Relaxed surfaces of AlHgSiAs3 (C222)

Miller indices refer to the conventional cell with roughly a = 16.5 Å, b = 5.8 Å, c = 5.8 Å. A slab's termination, or an adsorbate's site, needn't be the most stable one. Unless it was free, the lattice is the bulk crystal's, which may come from another functional.

A (001) slab (4 Al, 12 As, 4 Hg and 4 Si atoms), relaxed in r2SCAN+rVV10 with the first 12 atoms held:
24
Lattice="5.7092 0 0 -2.8546 8.3793 0 0 0 24.3621" pbc="T T F"
As -1.427 4.19 9.749
As 1.334 1.379 9.898
As 1.52 7 9.898
Al 0 0 11.42
Hg 2.855 2.823 11.42
Hg 0 5.557 11.42
As 4.375 1.379 12.942
As -1.52 7 12.942
As 1.427 4.19 13.091
Al 2.855 0 14.356
Si 0 2.77 14.356
Si 2.855 5.609 14.356
As 4.833 0.966 7.063
As 1.427 4.19 7.098
As -1.979 7.413 7.063
Al 2.855 0 8.413
Si 0.07 2.769 8.434
Si 2.784 5.61 8.434
As -1.427 4.19 15.729
As 1.494 1.564 15.779
As 1.36 6.815 15.779
Al 0 0 16.886
Hg 3.907 1.806 17.319
Hg -1.052 6.574 17.319

A (110) slab (4 Al, 12 As, 4 Hg and 4 Si atoms), relaxed in r2SCAN+rVV10 with the first 12 atoms held:
24
Lattice="5.8722 0 0 0 8.8522 0 0 0 25.8587" pbc="T T F"
As 1.671 2.585 10.682
Al 0 7.011 10.682
As 4.35 5.276 11.501
Si 2.936 0.781 11.576
As 1.522 7.886 12.39
Hg 0 3.419 12.474
As 4.201 1.665 13.384
Al 2.936 6.091 13.384
Hg 0 8.763 14.295
As 1.522 4.295 14.379
Si 2.936 2.548 15.193
As 4.35 6.906 15.268
As 3.761 3.501 7.795
Hg 5.723 5.016 7.975
As 1.695 6.356 8.983
Hg 5.365 2.009 9.234
Si 2.882 4.451 9.767
As 4.204 8.648 9.889
Al 5.834 5.031 16.182
Si 2.399 7.848 16.338
As 1.487 1.075 16.41
Al 2.924 5.069 16.543
As 4.37 3.217 17.017
As 1.335 6.383 17.803

A (011) slab (12 Al, 36 As, 12 Hg and 12 Si atoms), relaxed in r2SCAN+rVV10:
72
Lattice="8.1901 0 0 0 16.7587 0 0 0 24.657" pbc="T T F"
As 1.99 4.366 6.565
As 2.161 15.711 6.664
As 6.558 9.582 7.045
As 2.016 9.817 7.096
As 6.602 3.888 7.238
As 6.278 15.151 7.165
Hg 4.296 5.141 7.459
Hg 4.358 10.796 7.621
Al 4.233 16.442 7.672
Al 0.118 16.491 7.735
Si 0.273 5.257 7.788
Si 0.101 10.865 7.858
Hg 2.143 2.999 8.824
Hg 2.36 14.322 8.894
Al 2.276 8.427 9.126
As 0.154 12.809 9.114
As 0.219 7.057 9.242
Al 6.306 8.419 9.223
As 4.293 1.492 9.292
Si 6.289 2.811 9.331
As 4.283 6.992 9.327
Si 6.323 14.085 9.283
As 0.082 1.489 9.443
As 4.396 12.712 9.407
As 6.256 4.278 11.217
As 2.442 9.779 11.192
As 6.273 9.902 11.234
As 6.373 15.532 11.211
As 2.507 4.138 11.306
Si 4.33 5.672 11.328
Hg 0.328 11.253 11.252
Si 4.3 11.272 11.323
Al 4.248 0.093 11.371
Hg 0.348 5.526 11.437
As 2.233 15.403 11.364
Al 0.261 0.094 11.452
Al 6.4 8.474 13.205
Hg 6.313 13.906 13.22
Si 2.361 2.892 13.333
As 4.428 7.024 13.293
Al 2.413 8.472 13.286
Si 2.331 14.051 13.329
As 0.388 1.523 13.422
Hg 6.333 2.874 13.405
As 0.288 7.153 13.446
As 4.154 12.517 13.351
As 0.405 12.657 13.44
As 4.219 1.399 13.465
As 6.579 9.868 15.214
As 2.265 4.333 15.25
Si 0.372 11.19 15.326
As 2.378 15.371 15.33
Al 0.355 0.04 15.434
Si 0.338 5.706 15.374
As 2.368 9.872 15.365
As 6.442 15.436 15.415
Al 4.385 0.048 15.531
As 6.507 4.43 15.543
Hg 4.301 5.943 15.763
Hg 4.518 11.378 15.833
Si 6.56 2.486 16.799
Al 6.543 8.112 16.922
Si 6.388 13.636 16.869
Hg 2.303 2.417 17.036
Al 2.428 8.062 16.985
Hg 2.365 13.521 17.198
As 0.059 12.267 17.419
As 0.383 6.772 17.492
As 0.103 1.202 17.612
As 4.645 1.438 17.561
As 4.5 7.331 17.993
As 4.671 12.745 18.092
